Relaxed structures: In0.3125Ga0.6875As/In0.75Al0.125Ga0.125As0.0625P0.9375 on In0.3125Ga0.6875As(001)

Each layer is strained to the substrate's lattice, and an alloy is one quasirandom cell.

Bulk In0.75Al0.125Ga0.125As0.0625P0.9375, strained in its (001) plane (2 Al, 1 As, 2 Ga, 12 In and 15 P atoms), relaxed in r2SCAN+rVV10:
32
Lattice="8.184 0 0 0 8.184 0 0 0 11.5679" pbc="T T T"
In 4.131 4.127 0.718
In 4.13 8.144 0.731
In 8.15 4.091 0.754
In 8.15 8.178 0.769
P 2.057 4.096 2.156
P 2.057 8.182 2.214
P 6.131 4.185 2.271
P 6.129 8.077 2.33
In 2.052 2.081 3.685
In 6.134 2.072 3.68
In 2.043 6.106 3.671
Ga 6.136 6.093 3.679
P 4.188 6.041 5.063
P 8.083 6.035 5.066
P 4.106 2.147 5.175
P 8.172 2.145 5.18
Ga 4.128 4.123 6.486
Al 8.151 4.125 6.496
In 8.143 8.148 6.503
In 4.128 8.158 6.493
P 2.052 4.108 7.736
P 2.05 0.007 7.911
P 6.132 4.185 7.852
P 6.128 8.094 8.029
In 2.049 2.097 9.341
In 6.135 2.087 9.347
In 2.09 6.104 9.308
Al 6.091 6.104 9.302
P 4.197 6.126 10.729
As 8.081 6.126 10.722
P 4.101 2.052 10.846
P 8.175 2.051 10.844

A superlattice of the two layers (2 Al, 25 As, 18 Ga, 28 In and 23 P atoms), relaxed in r2SCAN:
96
Lattice="8.184 0 0 0 8.184 0 0 0 34.7267" pbc="T T T"
In 0.016 4.128 0.787
Ga 4.089 4.139 0.8
In 0.017 8.144 0.786
In 4.081 8.151 0.805
As 6.053 4.184 2.248
As 2.138 4.116 2.325
As 6.147 8.097 2.339
As 2.044 8.172 2.417
Ga 2.066 2.068 3.746
Ga 6.126 6.119 3.723
In 6.129 2.071 3.755
Ga 2.061 6.124 3.763
As 4.115 6.136 5.13
As 8.164 6.12 5.112
As 4.002 2.047 5.236
As 0.097 2.056 5.215
Ga 0 4.12 6.54
Ga 4.093 4.124 6.54
Ga 0 8.149 6.543
Ga 4.093 8.15 6.543
As 6.136 4.09 7.925
As 2.048 4.191 7.871
As 2.059 8.081 7.897
As 6.123 0.003 7.952
In 2.066 2.06 9.349
Ga 6.119 2.065 9.343
Ga 2.061 6.118 9.329
Ga 6.122 6.12 9.329
As 4.077 6.048 10.737
As 0.012 6.131 10.654
As 8.084 2.047 10.769
As 4.19 2.145 10.855
In 0.008 4.127 12.302
Ga 4.093 4.135 12.287
In 0.009 8.143 12.288
In 4.088 8.152 12.28
As 2.146 4.084 13.817
As 6.042 4.21 13.758
As 6.137 8.072 13.836
As 2.052 0.015 13.895
In 6.12 2.064 15.231
Ga 2.067 6.13 15.218
Ga 2.074 2.058 15.274
Ga 6.115 6.126 15.259
As 0.008 6.127 16.574
As 4.081 6.151 16.624
As 0.081 2.047 16.694
As 4.019 2.027 16.744
In 0 4.129 18.227
In 4.091 4.13 18.244
In 0 8.136 18.25
In 4.089 8.137 18.306
P 2.039 4.1 19.692
P 6.144 4.194 19.725
P 6.151 8.068 19.804
P 2.029 8.176 19.771
In 6.148 2.077 21.138
In 2.033 2.085 21.205
In 2.037 6.1 21.203
Ga 6.14 6.088 21.158
P 4.199 6.038 22.548
P 4.12 2.147 22.641
P 8.069 6.03 22.561
P 8.153 2.145 22.675
Ga 4.135 4.117 23.959
Al 8.144 4.123 23.977
In 8.137 8.144 23.983
In 4.135 8.161 23.963
P 2.051 4.105 25.194
P 6.133 4.184 25.32
P 2.051 0.005 25.374
P 6.127 8.094 25.502
In 2.042 2.099 26.795
In 6.14 2.092 26.801
In 2.084 6.098 26.765
Al 6.092 6.099 26.756
P 4.198 6.112 28.164
As 8.076 6.121 28.178
P 4.102 2.064 28.278
P 8.171 2.054 28.299
In 4.141 4.125 29.73
In 4.137 8.145 29.691
In 8.139 4.089 29.781
In 8.139 8.179 29.781
P 2.063 4.096 31.152
P 2.08 8.183 31.164
P 6.122 4.184 31.308
P 6.097 8.087 31.316
In 2.087 2.062 32.643
In 2.067 6.126 32.626
In 6.103 2.056 32.701
Ga 6.11 6.122 32.681
P 8.104 6.137 33.977
P 0.022 2.042 34.094
P 4.162 6.048 34.084
P 4.077 2.15 34.219
